Relaxed structures from a DFT study of the C54 TiSi2(001) / 3.4 F atoms per nm² / C54 TiSi2(001) junction

They can include metastable forms and reference structures, such as a clean host or a free molecule. Learned potentials proposed many of the starting structures, and made any amorphous part.

The stack (2 F, 58 Si and 29 Ti atoms), relaxed in r2SCAN under constraints:
89
Lattice="8.2279 0 0 -4.114 7.1682 0 0 0 33" pbc="T T F"
Ti 2.057 1.195 6.5
Si 4.834 1.195 6.5
Si 7.508 1.195 6.5
Ti -2.057 3.584 6.5
Si 0.72 3.584 6.5
Si 3.394 3.584 6.5
Si -3.394 5.973 6.5
Si -0.72 5.973 6.5
Ti 2.057 5.973 6.5
Ti 0 0 8.63
Si 2.777 0 8.63
Si 5.451 0 8.63
Si -1.337 2.389 8.63
Si 1.337 2.389 8.63
Ti 4.114 2.389 8.63
Ti 0 4.779 8.63
Si 2.777 4.779 8.63
Si 5.451 4.779 8.63
Si 0.729 1.193 10.781
Si 3.39 1.192 10.768
Ti 6.173 1.193 10.776
Si -0.728 3.592 10.792
Ti 2.054 3.592 10.751
Si 4.848 3.579 10.781
Ti -2.056 5.974 10.77
Si 0.714 5.988 10.777
Si 3.387 5.981 10.781
Ti 4.115 0.018 12.93
Ti -0.001 2.384 12.928
Si 2.788 2.398 12.854
Si 5.442 2.397 12.916
Si -1.313 4.806 12.927
Si 1.38 4.814 12.879
Ti 4.12 4.785 12.914
Si -2.798 7.16 12.885
Si 2.774 7.165 12.936
Si 0.756 3.718 14.934
Ti 2.01 1.198 14.996
Si 3.384 3.464 14.963
Si 7.418 1.187 15.087
Ti -2.007 3.598 15.061
Si 4.826 5.91 15.094
Si -0.749 6.024 15.097
Ti 2.048 5.988 15.091
Si 4.787 1.281 15.159
F 1.844 1.176 16.9
Ti 0.223 0.117 17.206
Si 6.806 2.395 17.217
Ti 0.023 4.748 17.237
Si -2.7 4.84 17.225
Si 4.243 0.211 17.274
F 1.547 3.36 17.56
Si 2.159 6.156 17.655
Ti 6.259 1.166 19.34
Si 4.828 3.55 19.254
Ti -1.929 6.033 19.338
Si 3.502 1.353 19.354
Si -0.789 3.586 19.404
Ti 2.107 3.666 19.36
Si 3.675 6.018 19.43
Si 0.86 1.167 19.531
Si 0.684 5.93 19.497
Si 6.989 0.032 21.5
Ti 4.198 0.071 21.519
Ti 0.09 2.45 21.527
Si 2.878 2.447 21.541
Si 5.522 2.447 21.484
Si -1.254 4.83 21.504
Si 1.449 4.82 21.548
Ti 4.215 4.804 21.524
Si 1.452 0.024 21.553
Si -0.627 1.247 23.673
Ti 2.15 1.247 23.673
Si 4.927 1.247 23.673
Ti -1.964 3.636 23.673
Si 0.813 3.636 23.673
Si 3.487 3.636 23.673
Si -3.301 6.026 23.673
Si -0.627 6.026 23.673
Ti 2.15 6.026 23.673
Ti 0.093 0.052 25.803
Si 2.87 0.052 25.803
Si 5.544 0.052 25.803
Si -1.244 2.442 25.803
Si 1.43 2.442 25.803
Ti 4.207 2.442 25.803
Si -2.684 4.831 25.803
Ti 0.093 4.831 25.803
Si 2.87 4.831 25.803

The stack (2 F, 58 Si and 29 Ti atoms), relaxed in r2SCAN under constraints:
89
Lattice="8.2279 0 0 -4.114 7.1682 0 0 0 33" pbc="T T F"
Ti 2.057 1.195 6.5
Si 4.834 1.195 6.5
Si 7.508 1.195 6.5
Ti -2.057 3.584 6.5
Si 0.72 3.584 6.5
Si 3.394 3.584 6.5
Si -3.394 5.973 6.5
Si -0.72 5.973 6.5
Ti 2.057 5.973 6.5
Ti 0 0 8.63
Si 2.777 0 8.63
Si 5.451 0 8.63
Si -1.337 2.389 8.63
Si 1.337 2.389 8.63
Ti 4.114 2.389 8.63
Ti 0 4.779 8.63
Si 2.777 4.779 8.63
Si 5.451 4.779 8.63
Si 3.395 1.2 10.749
Si 0.728 1.172 10.777
Ti 6.165 1.198 10.831
Si -0.74 3.582 10.798
Ti 2.053 3.583 10.768
Si 4.835 3.582 10.769
Ti -2.055 5.969 10.781
Si 0.73 5.971 10.799
Si 3.388 5.985 10.774
Si 2.734 2.255 12.823
Si 1.371 0.101 12.891
Ti -0.024 2.386 12.912
Si 5.289 2.386 12.948
Ti 4.121 4.801 12.922
Ti 0.008 7.156 12.916
Si 6.943 0.006 12.953
Si 1.345 4.735 12.953
Si -1.336 4.81 12.971
F 4.139 4.854 14.846
Si 5.134 1.066 15.048
Si 0.597 3.587 15.045
Si -0.578 1.118 15.086
Ti 6.047 3.601 15.078
Ti 2.185 5.9 15.091
Si -0.743 6.014 15.088
F 3.098 2.714 15.569
Si 6.831 2.346 17.192
Ti 4.037 2.359 17.197
Ti 0.008 4.706 17.191
Si 1.212 7.135 17.211
Si -1.437 7.151 17.219
Si 1.188 2.254 17.294
Si 5.399 4.718 17.348
Ti 4.07 7.139 17.317
Si 2.74 4.914 17.434
Si 0.707 1.133 19.438
Si 3.356 1.132 19.385
Ti 6.142 1.144 19.364
Si -0.735 3.517 19.377
Ti 2.04 3.514 19.391
Si 4.81 3.531 19.411
Ti -2.07 5.923 19.416
Si 0.687 5.911 19.375
Si 3.414 5.961 19.476
Ti -0.024 2.339 21.54
Si 2.77 2.331 21.529
Si 5.421 2.334 21.52
Si -1.339 4.708 21.528
Si 1.314 4.726 21.518
Si -2.801 7.115 21.546
Ti -0.025 7.112 21.525
Si 2.738 7.131 21.541
Ti 4.096 4.72 21.552
Ti 2.035 1.139 23.678
Si 4.811 1.139 23.678
Si 7.486 1.139 23.678
Si 0.698 3.528 23.678
Si 3.372 3.528 23.678
Ti 6.149 3.528 23.678
Si -0.742 5.918 23.678
Ti 2.035 5.918 23.678
Si 4.811 5.918 23.678
Si 1.315 2.334 25.809
Ti 4.092 2.334 25.809
Si 6.868 2.334 25.809
Ti -0.022 4.723 25.809
Si 2.755 4.723 25.809
Si 5.429 4.723 25.809
Si -1.359 7.112 25.809
Si 1.315 7.112 25.809
Ti 4.092 7.112 25.809

The stack (2 F, 62 Si and 31 Ti atoms), relaxed in r2SCAN under constraints:
95
Lattice="8.2279 0 0 -4.114 7.1682 0 0 0 33" pbc="T T F"
Ti 2.057 1.195 6.5
Si 4.834 1.195 6.5
Si 7.508 1.195 6.5
Ti -2.057 3.584 6.5
Si 0.72 3.584 6.5
Si 3.394 3.584 6.5
Si -3.394 5.973 6.5
Si -0.72 5.973 6.5
Ti 2.057 5.973 6.5
Ti 0 0 8.63
Si 2.777 0 8.63
Si 5.451 0 8.63
Si -1.337 2.389 8.63
Si 1.337 2.389 8.63
Ti 4.114 2.389 8.63
Ti 0 4.779 8.63
Si 2.777 4.779 8.63
Si 5.451 4.779 8.63
Si 0.729 1.19 10.78
Si 3.39 1.202 10.78
Ti 6.171 1.202 10.771
Si -0.726 3.575 10.775
Ti 2.057 3.584 10.762
Si 4.84 3.593 10.775
Ti -2.057 5.966 10.771
Si 0.724 5.966 10.78
Si 3.386 5.978 10.78
Ti 4.114 0 12.909
Si 6.881 0.006 12.902
Ti 0.029 2.395 12.925
Si 2.785 2.386 12.905
Si 5.456 2.42 12.909
Si -1.342 4.747 12.909
Si 1.329 4.781 12.905
Ti 4.086 4.772 12.925
Si -2.766 7.161 12.902
Si 7.479 1.25 15.021
Si 4.817 1.337 14.973
Si -0.702 5.83 14.973
Si -3.365 5.917 15.021
Ti 2.049 1.154 15.076
Si 3.377 3.538 15.119
Si 0.738 3.63 15.118
Ti 2.066 6.014 15.075
Ti -2.056 3.584 15.172
Ti 0 -0.001 17.079
F 2.069 0.832 17.078
Si -0.393 2.657 17.078
Si 4.509 4.51 17.079
F 2.047 6.335 17.079
Si 3.378 3.538 19.039
Ti -2.056 3.584 18.984
Si 0.738 3.629 19.038
Ti 2.05 1.153 19.081
Si 7.48 1.25 19.136
Si -3.363 5.918 19.136
Ti 2.067 6.013 19.082
Si 4.818 1.337 19.184
Si -0.701 5.83 19.184
Ti 0.03 2.395 21.232
Si 5.457 2.42 21.248
Si -1.34 4.747 21.248
Ti 4.087 4.772 21.232
Ti 0.001 7.167 21.248
Si 6.882 0.006 21.255
Si 2.786 2.386 21.252
Si 1.33 4.781 21.252
Si -2.765 7.161 21.255
Si 0.73 1.189 23.377
Si 3.391 1.201 23.377
Ti 6.172 1.201 23.385
Si -0.725 3.574 23.382
Ti 2.058 3.583 23.395
Si 4.841 3.592 23.382
Ti -2.056 5.966 23.386
Si 0.725 5.966 23.377
Si 3.387 5.977 23.377
Si -1.336 2.389 25.526
Si 1.338 2.389 25.526
Ti 4.115 2.389 25.526
Ti 0.001 4.778 25.526
Si 2.778 4.778 25.526
Si 5.452 4.778 25.526
Ti -4.113 7.167 25.526
Si -1.336 7.167 25.526
Si 1.338 7.167 25.526
Ti 2.058 1.194 27.657
Si 4.835 1.194 27.657
Si 7.509 1.194 27.657
Ti -2.056 3.583 27.657
Si 0.721 3.583 27.657
Si 3.395 3.583 27.657
Si -3.393 5.973 27.657
Si -0.719 5.973 27.657
Ti 2.058 5.973 27.657

One of the parted halves (2 F, 33 Si and 17 Ti atoms), relaxed in r2SCAN with the first 18 atoms held:
52
Lattice="8.2279 0 0 -4.114 7.1682 0 0 0 33" pbc="T T F"
Si -0.693 1.239 23.631
Ti 2.084 1.239 23.631
Si 4.861 1.239 23.631
Ti -2.03 3.628 23.631
Si 0.747 3.628 23.631
Si 3.421 3.628 23.631
Si -3.367 6.018 23.631
Si -0.693 6.018 23.631
Ti 2.084 6.018 23.631
Ti 0.027 0.044 25.761
Si 2.804 0.044 25.761
Si 5.478 0.044 25.761
Si -1.31 2.433 25.761
Si 1.364 2.433 25.761
Ti 4.141 2.433 25.761
Si -2.75 4.823 25.761
Ti 0.027 4.823 25.761
Si 2.804 4.823 25.761
F 5.656 1.395 14.093
Si -0.275 4.961 14.388
Ti 4.305 0.317 15.093
Ti 5.95 3.272 15.081
F 3.929 2.513 15.194
Si -2.117 6.063 15.245
Si 0.128 2.664 15.384
Ti -0.061 4.866 17.118
Ti 0.038 0.048 17.187
Si 2.788 0.168 17.205
Ti 4.14 2.418 17.224
Si 6.833 2.384 17.237
Si 5.368 4.763 17.191
Si 1.399 7.155 17.201
Si 1.412 2.341 17.279
Si 2.827 4.966 17.313
Si -0.683 3.62 19.305
Ti -2.035 6.02 19.312
Si 0.733 6.026 19.319
Si 0.733 1.227 19.365
Si 3.426 1.24 19.389
Ti 6.189 1.23 19.367
Ti 2.096 3.627 19.356
Si 4.846 3.617 19.388
Si 3.426 6.026 19.387
Si 1.366 0.034 21.483
Ti 4.145 0.037 21.494
Si 6.926 0.049 21.497
Ti 0.024 2.436 21.486
Si 2.81 2.432 21.493
Si 5.469 2.435 21.497
Si -1.293 4.819 21.463
Si 1.346 4.827 21.476
Ti 4.146 4.822 21.501

One of the parted halves (1 F, 26 Si and 12 Ti atoms), relaxed in r2SCAN with the first 18 atoms held:
39
Lattice="8.2279 0 0 -4.114 7.1682 0 0 0 33" pbc="T T F"
Ti 2.057 1.195 6.5
Si 4.834 1.195 6.5
Si 7.508 1.195 6.5
Ti -2.057 3.584 6.5
Si 0.72 3.584 6.5
Si 3.394 3.584 6.5
Si -3.394 5.973 6.5
Si -0.72 5.973 6.5
Ti 2.057 5.973 6.5
Ti 0 0 8.63
Si 2.777 0 8.63
Si 5.451 0 8.63
Si -1.337 2.389 8.63
Si 1.337 2.389 8.63
Ti 4.114 2.389 8.63
Ti 0 4.779 8.63
Si 2.777 4.779 8.63
Si 5.451 4.779 8.63
Ti 6.184 1.184 10.732
Si 0.722 1.201 10.752
Si 3.4 1.182 10.794
Si 4.84 3.53 10.795
Si -0.668 3.57 10.753
Ti 2.058 3.593 10.799
Ti -2.064 5.951 10.845
Si 0.671 5.974 10.81
Si 3.393 6.003 10.788
Si 6.971 0.049 12.901
Si 2.807 2.31 12.864
Si 5.409 2.281 12.929
Ti 0.045 2.402 12.913
Si -1.562 4.351 12.855
Ti 4.176 4.825 12.909
Si 1.535 5.037 12.898
Si 1.348 0.136 12.967
Ti -0.051 7.118 12.994
Si 0.008 4.628 14.62
Si -2.04 5.873 14.66
F -2.417 6.154 16.2

One of the parted halves (1 F, 32 Si and 17 Ti atoms), relaxed in r2SCAN with the first 18 atoms held:
50
Lattice="8.2279 0 0 -4.114 7.1682 0 0 0 33" pbc="T T F"
Si -0.693 1.239 23.631
Ti 2.084 1.239 23.631
Si 4.861 1.239 23.631
Ti -2.03 3.628 23.631
Si 0.747 3.628 23.631
Si 3.421 3.628 23.631
Si -3.367 6.018 23.631
Si -0.693 6.018 23.631
Ti 2.084 6.018 23.631
Ti 0.027 0.044 25.761
Si 2.804 0.044 25.761
Si 5.478 0.044 25.761
Si -1.31 2.433 25.761
Si 1.364 2.433 25.761
Ti 4.141 2.433 25.761
Si -2.75 4.823 25.761
Ti 0.027 4.823 25.761
Si 2.804 4.823 25.761
F 0.029 4.821 14.972
Si 6.201 1.24 15.197
Ti -1.751 3.755 15.242
Ti 1.81 5.893 15.243
Si 4.143 4.821 15.315
Ti 8.199 0.02 17.114
Ti 4.199 2.458 17.114
Si 5.365 0.074 17.224
Si -1.197 2.405 17.224
Ti 0.03 4.822 17.2
Si 2.803 0.138 17.263
Si 1.367 2.339 17.266
Si 2.718 4.773 17.255
Si -2.66 4.875 17.254
Si 0.742 1.228 19.339
Si 3.429 1.249 19.337
Ti 6.2 1.239 19.349
Si 4.873 3.618 19.314
Si 3.411 6.027 19.315
Si -0.684 3.637 19.377
Ti 2.076 3.614 19.387
Ti -2.02 6.031 19.388
Si 0.741 6.008 19.377
Si 1.355 0.047 21.492
Ti 4.139 0.046 21.495
Si 6.924 0.042 21.479
Ti 0.03 2.431 21.496
Si 2.815 2.43 21.492
Si 5.473 2.435 21.478
Si -1.301 4.814 21.496
Si 1.358 4.831 21.495
Ti 4.142 4.823 21.466

One of the parted halves (2 F, 26 Si and 14 Ti atoms), relaxed in r2SCAN with the first 18 atoms held:
42
Lattice="8.2279 0 0 -4.114 7.1682 0 0 0 33" pbc="T T F"
Ti 2.057 1.195 6.5
Si 4.834 1.195 6.5
Si 7.508 1.195 6.5
Ti -2.057 3.584 6.5
Si 0.72 3.584 6.5
Si 3.394 3.584 6.5
Si -3.394 5.973 6.5
Si -0.72 5.973 6.5
Ti 2.057 5.973 6.5
Ti 0 0 8.63
Si 2.777 0 8.63
Si 5.451 0 8.63
Si -1.337 2.389 8.63
Si 1.337 2.389 8.63
Ti 4.114 2.389 8.63
Ti 0 4.779 8.63
Si 2.777 4.779 8.63
Si 5.451 4.779 8.63
Ti 2.062 3.574 10.748
Ti -2.066 5.991 10.743
Si 0.713 1.206 10.79
Si 3.393 1.191 10.798
Ti 6.173 1.187 10.784
Si -0.725 3.576 10.815
Si 4.834 3.596 10.765
Si 0.74 5.975 10.844
Si 3.386 5.963 10.769
Si 1.327 0.096 12.842
Si 2.77 2.314 12.856
Si 5.337 2.363 12.893
Si 1.481 4.713 12.915
Si -1.413 4.822 12.854
Si 2.922 7.154 12.939
Ti -0.073 2.408 13.024
Ti 4.133 4.782 12.952
Ti 0.025 7.158 13.032
Si 0.01 4.773 14.769
Si 6.184 1.169 14.88
Ti 5.931 3.697 14.867
F 4.232 4.772 15.067
Ti 2.304 5.835 15.137
F 2.491 5.571 16.906

One of the parted halves (32 Si and 15 Ti atoms), relaxed in r2SCAN with the first 18 atoms held:
47
Lattice="8.2279 0 0 -4.114 7.1682 0 0 0 33" pbc="T T F"
Si -0.693 1.239 23.631
Ti 2.084 1.239 23.631
Si 4.861 1.239 23.631
Ti -2.03 3.628 23.631
Si 0.747 3.628 23.631
Si 3.421 3.628 23.631
Si -3.367 6.018 23.631
Si -0.693 6.018 23.631
Ti 2.084 6.018 23.631
Ti 0.027 0.044 25.761
Si 2.804 0.044 25.761
Si 5.478 0.044 25.761
Si -1.31 2.433 25.761
Si 1.364 2.433 25.761
Ti 4.141 2.433 25.761
Si -2.75 4.823 25.761
Ti 0.027 4.823 25.761
Si 2.804 4.823 25.761
Si 0.005 2.496 15.447
Si 4.164 4.763 15.449
Ti 0.027 0.044 17.081
Si 2.887 0.14 17.24
Si 1.451 2.304 17.228
Ti 4.125 2.531 17.189
Ti 0.044 4.726 17.188
Si 2.718 4.952 17.23
Si 1.286 7.118 17.24
Si 6.81 2.462 17.257
Si -2.642 4.794 17.26
Si 0.713 1.229 19.314
Si -0.669 3.589 19.344
Ti 2.084 3.628 19.325
Si 4.838 3.668 19.345
Si 3.456 6.027 19.315
Si 3.441 1.244 19.359
Ti 6.179 1.225 19.366
Ti -2.009 6.032 19.366
Si 0.728 6.014 19.358
Ti 4.142 0.044 21.487
Si 6.935 0.033 21.483
Si 1.349 0.054 21.483
Ti 0.026 2.425 21.488
Si 2.811 2.441 21.488
Si 5.457 2.444 21.486
Si -1.288 4.813 21.486
Si 1.357 4.816 21.488
Ti 4.143 4.831 21.488

One of the parted halves (25 Si and 12 Ti atoms), relaxed in r2SCAN with the first 18 atoms held:
37
Lattice="8.2279 0 0 -4.114 7.1682 0 0 0 33" pbc="T T F"
Ti 2.057 1.195 6.5
Si 4.834 1.195 6.5
Si 7.508 1.195 6.5
Ti -2.057 3.584 6.5
Si 0.72 3.584 6.5
Si 3.394 3.584 6.5
Si -3.394 5.973 6.5
Si -0.72 5.973 6.5
Ti 2.057 5.973 6.5
Ti 0 0 8.63
Si 2.777 0 8.63
Si 5.451 0 8.63
Si -1.337 2.389 8.63
Si 1.337 2.389 8.63
Ti 4.114 2.389 8.63
Ti 0 4.779 8.63
Si 2.777 4.779 8.63
Si 5.451 4.779 8.63
Si 3.394 1.212 10.739
Si 0.72 5.957 10.738
Si 0.695 1.176 10.811
Ti 6.166 1.2 10.806
Si -0.694 3.575 10.781
Ti 2.056 3.584 10.795
Si 4.807 3.594 10.781
Ti -2.052 5.969 10.806
Si 3.418 5.991 10.812
Ti 4.114 0 12.828
Si 1.466 0.108 12.913
Si 2.853 2.277 12.857
Si 5.385 2.505 12.884
Si -1.273 4.662 12.884
Si 1.259 4.892 12.858
Si 2.649 7.061 12.912
Ti -0.044 2.317 12.961
Ti 4.159 4.851 12.962
Si 0.002 0.001 14.67

One of the parted halves (2 F, 33 Si and 17 Ti atoms), relaxed in r2SCAN with the first 18 atoms held:
52
Lattice="8.2279 0 0 -4.114 7.1682 0 0 0 33" pbc="T T F"
Si -0.693 1.239 23.631
Ti 2.084 1.239 23.631
Si 4.861 1.239 23.631
Ti -2.03 3.628 23.631
Si 0.747 3.628 23.631
Si 3.421 3.628 23.631
Si -3.367 6.018 23.631
Si -0.693 6.018 23.631
Ti 2.084 6.018 23.631
Ti 0.027 0.044 25.761
Si 2.804 0.044 25.761
Si 5.478 0.044 25.761
Si -1.31 2.433 25.761
Si 1.364 2.433 25.761
Ti 4.141 2.433 25.761
Si -2.75 4.823 25.761
Ti 0.027 4.823 25.761
Si 2.804 4.823 25.761
F 5.658 1.39 14.096
Si -0.271 4.962 14.388
Ti 4.308 0.316 15.093
Ti 5.951 3.275 15.083
F 3.933 2.514 15.194
Si -2.116 6.061 15.244
Si 0.129 2.665 15.384
Ti -0.06 4.865 17.118
Ti 0.038 0.048 17.187
Si 2.789 0.167 17.205
Ti 4.141 2.418 17.223
Si 6.834 2.385 17.238
Si 5.369 4.764 17.191
Si 1.399 7.155 17.202
Si 1.414 2.341 17.278
Si 2.827 4.967 17.312
Si -0.682 3.62 19.305
Ti -2.034 6.02 19.312
Si 0.734 6.025 19.319
Si 0.734 1.227 19.365
Si 3.427 1.24 19.388
Ti 6.19 1.229 19.367
Ti 2.097 3.627 19.356
Si 4.847 3.616 19.388
Si 3.428 6.026 19.387
Si 1.367 0.034 21.483
Ti 4.146 0.036 21.494
Si 6.927 0.048 21.497
Ti 0.025 2.436 21.486
Si 2.811 2.432 21.493
Si 5.469 2.434 21.497
Si -1.293 4.819 21.463
Si 1.347 4.826 21.476
Ti 4.147 4.822 21.501

One of the parted halves (24 Si and 12 Ti atoms), relaxed in r2SCAN with the first 18 atoms held:
36
Lattice="8.2279 0 0 -4.114 7.1682 0 0 0 33" pbc="T T F"
Ti 2.057 1.195 6.5
Si 4.834 1.195 6.5
Si 7.508 1.195 6.5
Ti -2.057 3.584 6.5
Si 0.72 3.584 6.5
Si 3.394 3.584 6.5
Si -3.394 5.973 6.5
Si -0.72 5.973 6.5
Ti 2.057 5.973 6.5
Ti 0 0 8.63
Si 2.777 0 8.63
Si 5.451 0 8.63
Si -1.337 2.389 8.63
Si 1.337 2.389 8.63
Ti 4.114 2.389 8.63
Ti 0 4.779 8.63
Si 2.777 4.779 8.63
Si 5.451 4.779 8.63
Si 0.724 1.189 10.775
Si 3.392 1.196 10.77
Ti 6.174 1.197 10.811
Si -0.724 3.591 10.774
Ti 2.056 3.585 10.817
Si 4.835 3.581 10.773
Ti -2.058 5.974 10.808
Si 0.721 5.973 10.771
Si 3.39 5.979 10.774
Ti 4.113 0.001 12.902
Si 1.296 0.075 12.904
Si 2.825 2.293 12.894
Ti 0 2.391 12.897
Si 5.415 2.476 12.899
Si -1.304 4.705 12.903
Ti 4.111 4.778 12.9
Si 1.285 4.873 12.896
Si 2.82 7.087 12.901

One of the parted halves (2 F, 34 Si and 17 Ti atoms), relaxed in r2SCAN with the first 18 atoms held:
53
Lattice="8.2279 0 0 -4.114 7.1682 0 0 0 33" pbc="T T F"
Si -0.693 1.239 23.631
Ti 2.084 1.239 23.631
Si 4.861 1.239 23.631
Ti -2.03 3.628 23.631
Si 0.747 3.628 23.631
Si 3.421 3.628 23.631
Si -3.367 6.018 23.631
Si -0.693 6.018 23.631
Ti 2.084 6.018 23.631
Ti 0.027 0.044 25.761
Si 2.804 0.044 25.761
Si 5.478 0.044 25.761
Si -1.31 2.433 25.761
Si 1.364 2.433 25.761
Ti 4.141 2.433 25.761
Si -2.75 4.823 25.761
Ti 0.027 4.823 25.761
Si 2.804 4.823 25.761
F 5.993 0.433 13.868
Si 0.196 4.457 14.411
Ti 1.95 6.229 15.034
F 4.388 2.307 15.122
Si -1.484 5.952 15.13
Ti 5.991 3.422 15.209
Si 4.303 5.392 15.307
Si 0.064 2.325 15.48
Ti 4.187 2.44 17.136
Ti -0.016 4.778 17.146
Ti -0.034 0.081 17.184
Si 2.84 0.097 17.172
Si 2.677 4.874 17.195
Si 5.424 0.028 17.265
Si 1.515 2.275 17.28
Si -1.408 2.459 17.339
Si -2.696 4.834 17.283
Ti 2.084 3.626 19.347
Si 0.723 6.01 19.337
Si 3.419 6.008 19.319
Si 0.741 1.224 19.354
Ti 6.19 1.228 19.391
Si 3.418 1.25 19.374
Si -0.663 3.646 19.36
Si 4.841 3.623 19.357
Ti -2.027 6.04 19.364
Si 1.356 0.045 21.49
Ti 4.147 0.042 21.491
Si 6.935 0.032 21.488
Ti 0.023 2.434 21.493
Si 2.807 2.43 21.484
Si 5.466 2.444 21.493
Si -1.305 4.828 21.486
Si 1.355 4.823 21.485
Ti 4.137 4.827 21.478
